Relaxed surfaces of ZnHf4N2 (R-3m)

Miller indices refer to the conventional cell with roughly a = 3.2 Å, c = 35.9 Å. A slab's termination, or an adsorbate's site, needn't be the most stable one. Unless it was free, the lattice is the bulk crystal's, which may come from another functional.

A (10-17) slab (20 Hf, 10 N and 5 Zn atoms), relaxed in r2SCAN+rVV10:
35
Lattice="3.2132 0 0 -1.6066 13.6206 0 0 0 25.2208" pbc="T T F"
Hf 1.61 1.554 7.618
Hf 1.609 9.358 7.628
N 0.002 3.041 7.666
Zn 0.002 6.988 7.705
N 0.001 10.832 7.653
Hf 1.607 4.564 7.999
Hf 1.607 12.36 8
Hf 0.002 2.827 9.998
Hf 0.002 10.625 9.993
Zn 1.607 8.264 10.147
N 1.607 4.423 10.153
N 1.607 12.178 10.197
Hf 1.606 0.143 10.365
Hf 0 5.947 10.37
Hf 1.607 4.189 12.403
Hf 1.607 11.98 12.414
N 0 5.769 12.594
Zn 0 9.641 12.61
N 0 13.513 12.627
Hf -0.001 1.472 12.817
Hf 1.606 7.302 12.806
Hf 0 5.519 14.856
Hf 0 13.334 14.851
N 1.606 7.104 15.024
N -0.001 1.238 15.068
Zn 1.606 11.017 15.074
Hf 1.605 2.835 15.223
Hf -0.002 8.657 15.228
Hf 0 1.097 17.222
Hf 1.606 6.921 17.221
Zn -0.002 12.294 17.516
N 1.604 2.62 17.555
Hf -0.003 4.107 17.603
N -0.001 8.45 17.568
Hf 1.604 9.924 17.593

A (0001) slab (4 Hf, 2 N and 1 Zn atoms), relaxed in r2SCAN+rVV10 with the first 2 atoms held:
7
Lattice="3.2132 0 0 -1.6066 2.7827 0 0 0 24.8054" pbc="T T F"
N 1.607 0.928 10.903
Hf 0 0 12.195
Zn 0 0 7.535
Hf 0 1.855 9.646
Hf 0 1.855 14.801
N 1.607 0.928 16.059
Hf 0 0 17.314

A (01-18) slab (20 Hf, 10 N and 5 Zn atoms), relaxed in r2SCAN+rVV10:
35
Lattice="3.2132 0 0 0 14.0864 0 0 0 26.47" pbc="T T F"
N 0 3.132 7.663
Hf 1.607 9.607 8.186
Hf 0 1.272 8.439
Hf 1.607 3.891 8.665
Zn 1.607 6.769 8.671
Hf 0 12.193 8.696
N 0 10.138 9.577
N 1.607 1.939 9.799
Hf 0 8.123 10.475
Zn 0 5.296 10.738
Hf 1.607 13.912 10.745
Hf 1.607 10.736 10.995
Hf 0 2.508 11.275
N 1.607 8.67 11.931
N 0 0.495 12.221
Hf 1.607 6.614 12.807
Hf 0 12.468 13.094
Zn 1.607 3.825 13.235
Hf 0 9.268 13.376
Hf 1.607 1.036 13.663
N 0 7.154 14.249
N 1.607 13.066 14.539
Hf 0 5.142 15.195
Hf 1.607 11 15.475
Zn 0 2.354 15.732
Hf 1.607 7.824 15.725
Hf 0 13.613 15.995
N 1.607 5.711 16.671
N 0 11.598 16.893
Zn 1.607 0.881 17.799
Hf 1.607 3.759 17.805
Hf 0 9.543 17.774
Hf 0 6.378 18.031
Hf 1.607 12.129 18.284
N 0 4.518 18.807

A (1 0 -1 13) slab (24 Hf, 12 N and 6 Zn atoms), relaxed in r2SCAN+rVV10:
42
Lattice="3.2132 0 0 -1.6066 16.9931 0 0 0 26.9553" pbc="T T F"
Hf -0.001 6.87 7.652
N 1.606 5.278 7.77
Hf -0.001 3.845 8.123
Zn -0.001 11.165 8.71
Hf 1.606 1.2 9.283
Hf 1.606 8.863 9.41
N 1.606 16.612 9.404
N -0.001 7.313 9.74
Hf -0.001 15.18 9.848
Hf 1.606 5.754 10.042
Zn 1.606 12.824 10.101
Hf 0 3.272 11.145
Hf 0 10.858 11.422
N 1.606 1.726 11.459
N 1.606 9.32 11.639
Hf 0 0.192 11.662
Hf -0.001 7.764 11.908
Zn 0 15.091 12.584
Hf 1.607 5.251 13.101
Hf 1.607 12.88 13.29
N 0 3.679 13.379
N 0 11.339 13.576
Hf 1.606 2.138 13.665
Hf 1.606 9.767 13.854
Zn 1.607 16.92 14.371
Hf 0.001 7.255 15.048
N 1.607 5.698 15.316
Hf 0 14.826 15.294
Hf 0 4.16 15.533
N 1.607 13.292 15.496
Hf 0 11.747 15.81
Zn 1.607 2.194 16.854
Hf 1.607 9.265 16.914
Hf 1.607 16.832 17.107
N 0.001 7.705 17.216
Hf 1.607 6.156 17.545
N 0.001 15.4 17.552
Hf 1.607 13.818 17.672
Zn 0.001 3.853 18.245
Hf 0.001 11.174 18.832
N 1.607 9.74 19.185
Hf 0.001 8.149 19.303

A (1 0 -1 10) slab (40 Hf, 20 N and 10 Zn atoms), relaxed in r2SCAN+rVV10:
70
Lattice="3.2132 0 0 0 30.2919 0 0 0 25.9991" pbc="T T F"
Zn 0 0.09 7.675
N 0 26.571 8.071
N 0 10.997 8.171
Hf 1.607 12.579 8.178
Hf 1.607 25.083 8.221
Hf 1.607 28.122 8.201
Hf 1.607 9.532 8.405
N 1.607 20.726 8.754
Hf 0 22.302 8.937
Hf 0 19.267 8.963
Zn 1.607 1.473 9.257
Hf 0 6.815 9.342
N 1.607 5.243 9.352
Zn 1.607 16.85 9.41
Hf 0 3.758 9.622
Hf 0 14.43 10.123
N 1.607 12.869 10.292
Hf 0 26.639 10.416
N 1.607 28.232 10.387
Hf 0 29.782 10.417
Hf 0 11.287 10.471
Hf 1.607 20.863 11.091
Hf 1.607 24.008 11.119
N 0 22.427 11.179
Hf 1.607 8.722 11.365
N 0 7.143 11.531
Zn 0 18.546 11.604
Hf 1.607 5.599 11.652
Hf 1.607 16.271 12.244
Zn 0 3.462 12.316
N 0 14.729 12.35
Hf 1.607 13.149 12.499
Hf 1.607 1.197 12.576
Hf 1.607 28.31 12.63
N 0 29.925 12.62
Hf 0 22.47 13.423
N 1.607 24.034 13.38
Hf 0 25.649 13.369
Hf 0 10.518 13.5
N 1.607 8.938 13.649
Zn 1.607 20.205 13.683
Hf 0 7.396 13.755
Hf 0 18.068 14.347
Zn 1.607 5.121 14.395
N 1.607 16.524 14.468
Hf 0 14.945 14.634
N 1.607 1.24 14.82
Hf 0 2.804 14.908
Hf 0 29.951 14.88
Hf 1.607 12.38 15.528
Hf 1.607 24.177 15.582
N 0 25.727 15.612
Hf 1.607 27.319 15.583
N 0 10.798 15.707
Hf 1.607 9.237 15.876
Hf 1.607 19.909 16.377
Zn 0 6.817 16.59
N 0 18.424 16.647
Hf 1.607 16.852 16.657
Zn 0 22.194 16.742
Hf 1.607 4.4 17.036
Hf 1.607 1.365 17.062
N 0 2.941 17.245
Hf 0 14.135 17.594
Hf 0 11.088 17.821
N 1.607 12.67 17.828
Hf 0 25.837 17.798
Hf 0 28.876 17.778
N 1.607 27.388 17.928
Zn 1.607 23.577 18.324

A (1 0 -1 10) slab (20 Hf, 10 N and 5 Zn atoms), relaxed in r2SCAN+rVV10 with the first 13 atoms held:
35
Lattice="3.2132 0 0 0 15.1459 0 0 0 25.4047" pbc="T T F"
Hf 1.607 8.824 11.224
Hf 1.607 5.69 11.305
N 0 7.235 11.282
Zn 0 3.408 11.9
Hf 1.607 1.127 12.494
N 0 14.728 12.517
Hf 1.607 13.139 12.575
Hf 0 10.528 13.424
Hf 0 7.394 13.505
N 1.607 8.939 13.482
Zn 1.607 5.113 14.099
N 1.607 1.286 14.717
Hf 0 2.831 14.694
Zn 0 0.069 7.672
N 0 11.306 8.079
Hf 1.607 12.858 8.165
Hf 1.607 9.809 8.276
N 1.607 5.444 8.984
Hf 0 7.035 9.078
Hf 0 3.977 9.206
Zn 1.607 1.578 9.371
N 1.607 13.015 10.337
Hf 0 14.574 10.339
Hf 0 11.427 10.417
Hf 0 14.838 14.799
N 0 10.674 15.64
Hf 1.607 12.253 15.568
Hf 1.607 9.121 15.72
Zn 0 6.838 16.438
Hf 1.607 4.485 16.778
Hf 1.607 1.46 16.923
N 0 3.025 17.026
Hf 0 13.866 17.729
Hf 0 10.81 17.774
N 1.607 12.394 17.881

A (1 0 -1 25) slab (32 Hf, 16 N and 8 Zn atoms), relaxed in r2SCAN+rVV10 with the first 28 atoms held:
56
Lattice="3.2132 0 0 -1.6066 26.098 0 0 0 28.5952" pbc="T T F"
Hf 0 2.154 12.041
N 0 10.525 12.002
Hf 0 22.972 12.159
Zn 0 18.68 12.383
Hf 0 14.389 12.607
Hf 1.607 9.109 12.724
N 1.607 0.737 12.763
Hf 1.607 4.627 13.318
N 1.607 12.998 13.279
Hf 1.607 25.444 13.435
Zn 1.607 21.153 13.659
Hf 1.607 16.861 13.883
N 0 3.21 14.04
Hf 0 11.581 14.001
Hf 0 7.099 14.594
N 0 15.47 14.556
Hf 1.607 1.819 14.712
Zn 0 23.625 14.936
Hf 0 19.334 15.16
N 1.607 5.682 15.316
Hf 1.607 14.054 15.278
N 1.607 17.943 15.832
Hf 1.607 9.572 15.871
Hf 0 4.291 15.989
Zn 0 0 16.213
Hf 1.607 21.807 16.437
N 0 8.155 16.593
Hf 0 16.526 16.554
Hf 0.001 4.519 7.648
N 1.608 3.048 8.217
Hf 1.607 6.954 8.779
Hf 0.001 1.783 8.974
N 0 5.581 9.509
Hf 0 9.449 10.042
Hf 1.607 4.18 10.244
N 1.607 8.072 10.744
Hf 0 25.731 10.845
Hf 1.607 11.923 11.317
Zn 1.606 16.491 11.275
Hf 0 6.661 11.437
N 1.607 24.241 11.393
Hf 0 12.009 17.167
N 0 20.545 17.205
Hf 1.607 6.721 17.266
Zn 1.607 2.546 17.473
Hf 1.607 19.049 17.745
N 1.607 10.591 17.873
Hf 1.607 14.492 18.358
Hf 0 9.212 18.553
Zn 0 4.92 18.735
N 0.001 13.086 19.092
Hf 0.001 16.882 19.626
Hf 1.607 11.711 19.835
Zn 1.607 7.111 19.876
N 1.608 15.624 20.383
Hf 0.001 14.151 20.955

A (1 0 -1 22) slab (64 Hf, 32 N and 16 Zn atoms), relaxed in r2SCAN+rVV10:
112
Lattice="3.2132 0 0 0 47.3198 0 0 0 26.2815" pbc="T T F"
Hf 0 43.052 7.639
Zn 0 0.264 7.694
Hf 1.607 33.117 7.713
Hf 0 19.117 7.759
Hf 1.607 9.353 8.056
N 1.607 41.534 8.108
N 1.607 17.641 8.287
N 0 31.617 8.251
N 0 7.853 8.603
Zn 1.607 2.307 8.8
Zn 1.607 25.994 8.813
Hf 0 40.199 8.768
Hf 1.607 21.553 8.899
Hf 0 35.725 8.946
Hf 1.607 45.425 8.882
Hf 0 16.33 8.997
Hf 1.607 30.377 9.102
Hf 0 11.97 9.277
Hf 1.607 6.617 9.454
N 1.607 34.268 9.527
N 0 44 9.549
N 0 20.154 9.635
Zn 0 28.058 9.658
Zn 0 4.23 9.791
N 1.607 10.522 9.864
Hf 0 24.057 10.158
Hf 0 32.86 10.193
Hf 1.607 42.543 10.213
Hf 0 0.576 10.336
Hf 1.607 18.727 10.352
Hf 0 9.116 10.527
Hf 1.607 38.078 10.546
Hf 1.607 14.318 10.855
N 1.607 22.654 10.863
N 1.607 46.42 10.93
N 0 36.645 11.076
N 0 12.897 11.415
Hf 1.607 26.581 11.487
Hf 1.607 35.203 11.512
Hf 0 44.968 11.539
Hf 0 21.234 11.558
Hf 1.607 2.944 11.72
Zn 1.607 31.167 11.714
Hf 1.607 11.46 11.858
Hf 0 40.414 11.895
Zn 1.607 7.461 12.059
Hf 0 16.689 12.127
N 0 25.14 12.143
N 0 1.501 12.353
N 1.607 38.938 12.593
Hf 1.607 23.721 12.838
Hf 0 29.077 12.753
N 1.607 15.236 12.871
Hf 1.607 0.05 12.97
Zn 0 33.307 12.97
Hf 0 5.39 13.071
Hf 0 37.47 13.211
Zn 0 9.554 13.311
Hf 1.607 42.81 13.311
Hf 1.607 19.139 13.444
N 1.607 27.625 13.411
Hf 0 13.784 13.529
N 1.607 3.923 13.689
N 0 41.359 13.928
N 0 17.721 14.139
Hf 0 26.172 14.154
Zn 1.607 35.4 14.222
Hf 0 2.447 14.387
Hf 1.607 31.4 14.424
Zn 1.607 11.694 14.567
Hf 1.607 39.916 14.562
Hf 0 21.627 14.724
Hf 0 45.213 14.742
Hf 1.607 7.658 14.77
Hf 1.607 16.279 14.794
N 0 29.964 14.867
N 0 6.216 15.205
N 1.607 20.206 15.419
Hf 1.607 28.543 15.426
N 1.607 43.761 15.351
Hf 1.607 4.783 15.735
Hf 0 33.745 15.754
Hf 1.607 24.134 15.929
Hf 0 42.284 15.946
Hf 1.607 0.318 16.068
Hf 0 10.001 16.089
Hf 0 18.804 16.123
N 1.607 32.338 16.417
Zn 0 38.631 16.49
Zn 0 14.803 16.623
N 0 22.707 16.647
N 0 46.181 16.733
N 1.607 8.592 16.754
Hf 1.607 36.243 16.828
Hf 0 30.89 17.004
Hf 1.607 12.483 17.18
Hf 0 7.135 17.336
Hf 0 26.53 17.284
Hf 1.607 21.307 17.382
Hf 1.607 44.755 17.4
Hf 0 2.661 17.514
Zn 1.607 16.867 17.469
Zn 1.607 40.554 17.481
N 0 35.008 17.678
N 0 11.244 18.03
N 1.607 25.22 17.995
N 1.607 1.327 18.173
Hf 1.607 33.508 18.226
Hf 0 23.744 18.522
Hf 1.607 9.744 18.568
Zn 0 42.597 18.587
Hf 0 47.129 18.642

A (1 0 -1 16) slab (24 Hf, 12 N and 6 Zn atoms), relaxed in r2SCAN+rVV10:
42
Lattice="3.2132 0 0 0 19.0689 0 0 0 25.0212" pbc="T T F"
Hf 0 5.873 7.62
N 1.607 4.325 7.939
Zn 0 10.342 8.055
Hf 0 17.947 8.362
Hf 0 2.938 8.469
N 1.607 16.366 8.469
Hf 0 14.918 8.861
Hf 1.607 8.116 9.058
Zn 1.607 12.457 9.286
N 0 6.63 9.617
Hf 1.607 0.826 10.12
Hf 1.607 5.12 10.138
N 0 18.382 10.509
Hf 0 10.428 10.719
Hf 1.607 16.875 10.757
N 1.607 8.916 11.175
Zn 0 14.722 11.516
Hf 0 2.966 11.712
Hf 0 7.396 11.686
N 1.607 1.452 12.236
Hf 1.607 12.643 12.387
Hf 0 18.997 12.634
N 0 11.12 12.785
Hf 1.607 5.176 13.335
Hf 1.607 9.605 13.309
Zn 1.607 16.918 13.505
N 0 3.655 13.847
Hf 1.607 2.143 14.302
Hf 0 14.765 14.264
N 1.607 13.259 14.512
Hf 0 7.451 14.883
Hf 0 11.746 14.901
N 1.607 5.941 15.404
Zn 0 0.115 15.735
Hf 0 4.455 15.963
Hf 1.607 16.723 16.161
Hf 1.607 9.633 16.553
N 0 15.274 16.552
Hf 1.607 13.693 16.659
Zn 1.607 2.23 16.966
N 0 8.246 17.082
Hf 1.607 6.699 17.401

A (1 0 -1 13) slab (48 Hf, 24 N and 12 Zn atoms), relaxed in r2SCAN+rVV10:
84
Lattice="3.2132 0 0 0 33.9863 0 0 0 26.7642" pbc="T T F"
Zn 0 0.099 7.653
N 0 22.83 8.103
Hf 1.607 24.413 8.093
Hf 1.607 31.876 8.447
Hf 0 7.156 8.457
Hf 0 14.589 8.494
Hf 1.607 21.391 8.48
N 0 30.329 8.529
N 1.607 5.569 8.554
N 1.607 13.027 8.647
Hf 1.607 28.853 8.846
Hf 0 4.119 8.977
Hf 0 11.586 9.022
Zn 1.607 1.756 9.051
Zn 0 19.045 9.224
Hf 0 26.334 10.006
Hf 1.607 16.677 10.203
N 1.607 24.767 10.202
Hf 1.607 9.167 10.321
Hf 0 23.208 10.406
Hf 0 33.845 10.411
N 0 7.629 10.565
N 0 15.128 10.553
N 1.607 32.284 10.595
Hf 1.607 6.119 10.801
Hf 0 30.71 10.848
Hf 1.607 13.568 10.915
Zn 1.607 20.956 11.208
Zn 0 4.049 11.72
Hf 1.607 28.258 11.953
Hf 0 11.176 12.149
Hf 0 18.748 12.081
N 0 26.697 12.235
Hf 1.607 1.823 12.308
Hf 1.607 25.154 12.345
N 1.607 17.221 12.387
N 1.607 9.62 12.514
N 0 0.273 12.583
Hf 0 8.066 12.734
Hf 0 15.658 12.709
Hf 1.607 32.664 12.811
Zn 0 22.964 13.182
Zn 1.607 5.877 13.582
Hf 1.607 20.775 14.03
Hf 0 30.164 13.954
Hf 1.607 13.183 14.055
N 1.607 28.568 14.181
N 0 19.221 14.251
Hf 0 3.687 14.42
N 0 11.62 14.377
N 1.607 2.144 14.529
Hf 0 27.018 14.456
Hf 1.607 17.665 14.615
Hf 1.607 10.093 14.683
Hf 0 0.583 14.811
Zn 1.607 24.792 15.044
Zn 0 7.885 15.557
Hf 0 15.273 15.849
Hf 1.607 32.117 15.917
Hf 0 22.722 15.963
N 1.607 13.713 16.211
N 1.607 21.212 16.199
N 0 30.543 16.169
Hf 1.607 5.633 16.359
Hf 0 19.674 16.444
Hf 1.607 28.982 16.353
N 0 4.074 16.562
Hf 0 12.164 16.561
Hf 1.607 2.507 16.758
Zn 1.607 9.796 17.54
Hf 1.607 17.255 17.742
Zn 0 27.085 17.714
Hf 1.607 24.722 17.787
Hf 0 33.974 17.918
N 0 15.814 18.117
N 0 23.272 18.211
N 1.607 32.498 18.236
Hf 0 7.45 18.284
Hf 1.607 14.252 18.27
Hf 1.607 21.685 18.307
Hf 0 30.951 18.317
Hf 0 4.428 18.672
N 1.607 6.011 18.661
Zn 1.607 28.742 19.111

A (1 0 -1 19) slab (28 Hf, 14 N and 7 Zn atoms), relaxed in r2SCAN+rVV10 with the first 21 atoms held:
49
Lattice="3.2132 0 0 -1.6066 21.3064 0 0 0 28.0939" pbc="T T F"
Hf 0 2.638 11.727
Hf 1.607 12.416 12.191
N 1.607 1.145 12.274
Zn 1.607 16.703 12.483
N 0 10.954 12.692
Hf 1.607 20.99 12.775
Hf 1.607 9.461 13.239
Hf 1.607 4.94 13.291
N 0 3.447 13.838
Hf 0 14.717 13.755
Zn 0 19.005 14.047
Hf 1.607 1.986 14.339
N 1.607 13.256 14.256
Hf 0 11.763 14.803
Hf 0 7.242 14.855
Hf 1.607 17.019 15.319
N 1.607 5.749 15.402
Zn 0 0 15.611
N 0 15.558 15.82
Hf 0 4.287 15.903
Hf 1.607 14.064 16.367
Hf 0 5.518 7.645
N 1.607 3.993 8.033
Hf 0 2.647 8.64
Hf 1.607 7.806 9.053
N 0 6.351 9.619
Hf 1.607 0.291 10.235
Hf 1.607 4.871 10.182
Hf 0 10.118 10.607
N 1.607 20.069 10.62
Zn 0 14.736 11.107
N 1.607 8.668 11.158
Hf 0 18.753 11.289
Hf 0 7.184 11.666
Hf 1.607 9.521 16.426
Hf 0 19.225 16.787
N 0 8.033 16.956
Zn 1.607 2.566 17.333
Hf 1.607 6.542 17.458
N 1.607 17.918 17.484
Hf 0 11.818 17.914
Hf 0 16.397 17.861
N 1.607 10.325 18.488
Zn 0 4.545 18.711
Hf 0 8.867 19.054
Hf 1.607 14.028 19.464
Zn 1.607 6.563 20.083
N 0 12.684 20.069
Hf 1.607 11.147 20.459

A (1 0 -1 22) slab (32 Hf, 16 N and 8 Zn atoms), relaxed in r2SCAN+rVV10 with the first 31 atoms held:
56
Lattice="3.2132 0 0 0 23.6599 0 0 0 29.0979" pbc="T T F"
Hf 1.607 12.162 11.725
Zn 1.607 16.46 11.733
Hf 1.607 20.757 11.74
Hf 0 2.376 11.908
N 0 10.737 12.321
N 1.607 0.922 12.552
Hf 1.607 9.283 12.965
Hf 0 14.563 13.133
Zn 0 18.86 13.141
Hf 0 23.157 13.149
Hf 1.607 4.776 13.316
N 1.607 13.137 13.729
N 0 3.322 13.961
Hf 0 11.684 14.374
Hf 1.607 16.963 14.541
Zn 1.607 21.26 14.549
Hf 1.607 1.897 14.557
Hf 0 7.176 14.724
N 0 15.537 15.137
N 1.607 5.722 15.369
Hf 1.607 14.084 15.782
Hf 0 19.363 15.949
Zn 0 0 15.957
Hf 0 4.297 15.965
Hf 1.607 9.576 16.132
N 1.607 17.937 16.546
N 0 8.123 16.777
Hf 0 16.484 17.19
Zn 1.607 2.4 17.365
Hf 1.607 6.697 17.373
Hf 1.607 21.763 17.358
Hf 0 4.975 7.648
N 1.607 3.478 8.139
Hf 0 2.173 8.83
Hf 1.607 7.343 8.915
N 0 5.936 9.565
Hf 1.607 4.497 10.223
Hf 0 9.768 10.302
Hf 1.607 23.577 10.579
N 1.607 8.352 10.935
N 0 22.064 11.039
Hf 0 6.907 11.557
Hf 0 11.958 17.548
N 0 20.456 18.062
N 1.607 10.51 18.173
Hf 1.607 18.941 18.518
Zn 0 4.921 18.799
Hf 0 9.055 18.779
Hf 1.607 14.351 18.882
N 0 12.9 19.551
Zn 1.607 7.151 20.143
Hf 1.607 11.483 20.209
Hf 0 16.667 20.277
N 1.607 15.364 20.972
Zn 0 9.262 21.399
Hf 0 13.857 21.463

A (1 0 -1 19) slab (28 Hf, 14 N and 7 Zn atoms), relaxed in r2SCAN+rVV10:
49
Lattice="3.2132 0 0 -1.6066 21.3064 0 0 0 25.8946" pbc="T T F"
Hf 0 2.512 7.688
N 1.607 0.978 8.11
Hf 1.607 12.304 8.121
Zn 1.607 16.691 8.277
N 0 10.776 8.531
Hf 1.607 20.985 8.868
Hf 1.607 5.007 9.093
Hf 1.607 9.41 9.139
Zn 0 18.645 9.277
Hf 0 14.626 9.445
N 0 3.525 9.59
Hf 1.607 2.069 10.144
N 1.607 13.162 10.069
Hf 0 11.685 10.678
Hf 0 7.243 10.831
Hf 1.607 17.029 10.984
N 1.607 5.782 11.284
Zn 0 0.259 11.536
N 0 15.55 11.523
Hf 0 4.314 11.635
Hf 1.607 14.068 12.091
Hf 1.607 9.513 12.282
Hf 0 19.408 12.436
Zn 1.607 2.302 12.947
N 0 8.001 12.907
N 1.607 17.909 12.987
Hf 1.607 6.502 13.458
Hf 0 16.397 13.613
Hf 0 11.842 13.803
Hf 0 0.289 14.259
Zn 0 4.344 14.359
N 1.607 10.36 14.372
N 0 20.128 14.611
Hf 0 8.881 14.911
Hf 1.607 18.667 15.064
Hf 1.607 14.225 15.217
Hf 1.607 2.534 15.75
N 0 12.748 15.826
N 0 1.079 16.304
Hf 1.607 11.284 16.449
Zn 1.607 7.265 16.617
Hf 0 16.5 16.756
Hf 0 20.903 16.802
Hf 0 4.925 17.026
N 1.607 15.134 17.363
Zn 0 9.219 17.617
N 1.607 3.626 17.784
Hf 0 13.606 17.774
Hf 0 2.092 18.206

A (0 1 -1 20) slab (28 Hf, 14 N and 7 Zn atoms), relaxed in r2SCAN+rVV10:
49
Lattice="3.2132 0 0 0 22.0798 0 0 0 25.4411" pbc="T T F"
Hf 0 14.383 7.619
N 0 16.469 7.835
Hf 0 18.552 7.887
Zn 1.607 8.546 8.439
Hf 0 3.653 8.706
Hf 1.607 11.906 8.921
Hf 0 21.641 9.007
N 0 1.673 9.068
N 1.607 14.128 9.103
Hf 1.607 16.348 9.297
Zn 0 6.676 9.52
Hf 0 9.512 10.419
Hf 1.607 19.296 10.417
Hf 1.607 1.729 10.532
N 0 11.744 10.478
N 1.607 21.562 10.519
Hf 0 13.973 10.665
Zn 1.607 4.612 10.859
Hf 1.607 7.17 11.871
Hf 0 16.974 11.929
N 1.607 9.403 11.969
N 0 19.231 12.03
Hf 1.607 11.637 12.093
Hf 0 21.465 12.138
Zn 0 2.075 12.721
Hf 0 4.765 13.303
Hf 1.607 14.593 13.348
N 0 6.998 13.411
Hf 0 9.255 13.512
N 1.607 16.826 13.473
Hf 1.607 19.059 13.57
Zn 1.607 21.617 14.582
Hf 0 12.257 14.776
Hf 1.607 2.421 14.909
N 1.607 4.668 14.922
Hf 1.607 6.933 15.024
N 0 14.486 14.963
Hf 0 16.718 15.022
Zn 0 19.553 15.921
Hf 1.607 9.882 16.144
N 1.607 12.102 16.338
N 0 2.476 16.373
Hf 0 4.588 16.435
Hf 1.607 14.323 16.52
Hf 0 0.496 16.735
Zn 1.607 17.683 17.002
Hf 0 7.677 17.554
N 0 9.761 17.606
Hf 0 11.847 17.822

A (10-14) slab (32 Hf, 16 N and 8 Zn atoms), relaxed in r2SCAN+rVV10 with the first 22 atoms held:
56
Lattice="3.2132 0 0 0 25.07 0 0 0 25.6321" pbc="T T F"
N 1.607 4.624 10.923
N 1.607 17.159 10.923
Hf 0 6.132 11.426
Hf 0 18.667 11.426
Hf 1.607 8.874 11.548
Hf 1.607 21.409 11.548
N 0 10.382 12.051
N 0 22.917 12.051
Hf 1.607 11.837 12.572
Hf 1.607 24.372 12.572
Zn 0 1.647 12.816
Zn 0 14.182 12.816
Hf 1.607 3.993 13.06
Hf 1.607 16.528 13.06
N 0 5.447 13.581
N 0 17.982 13.581
Hf 1.607 6.956 14.084
Hf 1.607 19.491 14.084
Hf 0 9.698 14.206
Hf 0 22.233 14.206
N 1.607 11.206 14.709
N 1.607 23.741 14.709
Zn 0 0.269 7.682
Hf 1.607 2.475 7.842
Hf 1.607 14.841 7.96
N 0 3.903 8.164
N 0 16.246 8.165
Hf 1.607 5.288 8.827
Hf 1.607 17.71 8.798
Hf 0 8.1 8.996
Hf 0 20.562 8.99
N 1.607 9.551 9.335
N 1.607 21.992 9.338
Hf 0 10.995 9.926
Hf 0 23.46 9.909
Zn 1.607 0.757 10.087
Zn 1.607 13.311 10.18
Hf 0 3.138 10.408
Hf 0 15.672 10.447
Hf 0 0.157 15.185
Hf 0 12.692 15.224
Zn 1.607 2.519 15.452
Zn 1.607 15.072 15.545
Hf 0 4.835 15.706
Hf 0 17.439 15.723
N 1.607 6.278 16.297
N 1.607 18.907 16.294
Hf 0 7.73 16.636
Hf 0 20.338 16.642
Hf 1.607 10.542 16.805
Hf 1.607 23.189 16.834
N 0 11.926 17.468
N 0 24.654 17.467
Hf 1.607 0.989 17.672
Hf 1.607 13.354 17.79
Zn 0 15.561 17.95

A (21-37) slab (40 Hf, 20 N and 10 Zn atoms), relaxed in r2SCAN+rVV10:
70
Lattice="8.5014 0 0 -4.2507 12.2222 0 0 0 24.4568" pbc="T T F"
Hf 5.576 6.476 7.634
Hf 0.071 1.192 7.652
N 1.675 2.521 7.689
Hf 3.47 3.665 7.738
N -1.353 7.845 7.679
Hf 0.498 8.819 7.72
Zn 2.325 11.216 7.711
Hf 5.551 1.46 8.518
N 7.373 2.593 8.636
Hf 2.571 6.537 8.557
N 4.355 7.834 8.647
Zn -0.381 11.37 8.613
Hf 0.585 3.953 8.835
Hf -2.421 9.262 8.834
Hf 2.444 1.473 9.544
N 4.241 2.841 9.635
Hf -0.61 6.773 9.601
N 1.226 8.066 9.576
Zn -3.802 11.568 9.603
Hf 6.071 4.183 9.719
Hf 3.05 9.327 9.676
Zn 1.806 11.774 10.599
Hf 7.883 1.747 10.653
N 1.212 3.031 10.707
Hf 4.863 6.971 10.669
N -1.834 8.342 10.696
Hf 3.033 4.372 10.76
Hf 0.032 9.568 10.775
Hf 4.855 1.979 11.617
Hf 1.827 7.196 11.59
Zn -1.171 11.984 11.645
N 6.667 3.275 11.707
N 3.645 8.549 11.715
Hf -0.015 4.61 11.817
Hf -3.054 9.856 11.825
Hf 1.84 2.155 12.632
Hf -1.2 7.401 12.64
N 3.641 3.462 12.742
Zn 8.457 0.027 12.812
N 0.62 8.736 12.75
Hf 2.432 10.032 12.84
Hf 5.46 4.815 12.867
Hf 7.254 2.443 13.682
Hf 4.254 7.639 13.697
N 0.62 3.669 13.761
Hf 2.424 5.04 13.787
N -2.426 8.98 13.75
Hf -0.596 10.264 13.804
Zn 5.481 0.237 13.858
Hf 1.216 7.828 14.738
Hf 4.237 2.685 14.78
N 3.046 9.17 14.822
Zn 2.587 0.443 14.854
N 6.06 3.945 14.881
Hf -0.605 5.238 14.856
Hf -3.659 10.538 14.913
Hf 1.206 2.749 15.622
Hf -1.8 8.058 15.622
Zn 7.668 0.641 15.844
N 2.932 4.177 15.81
N -0.087 9.418 15.821
Hf 4.716 5.474 15.9
Hf 1.736 10.551 15.939
Zn 4.961 0.795 16.746
Hf 6.789 3.192 16.737
Hf 3.817 8.346 16.718
N 0.138 4.166 16.778
Hf 1.711 5.535 16.823
N -2.889 9.49 16.767
Hf -1.285 10.819 16.805

A (10-14) slab (16 Hf, 8 N and 4 Zn atoms), relaxed in r2SCAN+rVV10 with the first 11 atoms held:
28
Lattice="3.2132 0 0 0 12.535 0 0 0 25.3878" pbc="T T F"
N 1.607 4.624 10.923
Hf 0 6.132 11.426
Hf 1.607 8.874 11.548
N 0 10.382 12.051
Hf 1.607 11.837 12.572
Zn 0 1.647 12.816
Hf 1.607 3.993 13.06
N 0 5.447 13.581
Hf 1.607 6.956 14.084
Hf 0 9.698 14.206
N 1.607 11.206 14.709
Zn 0 0.238 7.64
Hf 1.607 2.445 7.857
N 0 3.876 8.167
Hf 1.607 5.261 8.825
Hf 0 8.068 8.993
N 1.607 9.49 9.347
Hf 0 10.95 9.918
Zn 1.607 0.769 10.112
Hf 0 3.137 10.415
Hf 0 0.159 15.191
Zn 1.607 2.533 15.476
Hf 0 4.858 15.71
N 1.607 6.312 16.305
Hf 0 7.769 16.635
Hf 1.607 10.633 16.833
N 0 12.094 17.467
Hf 1.607 0.965 17.678
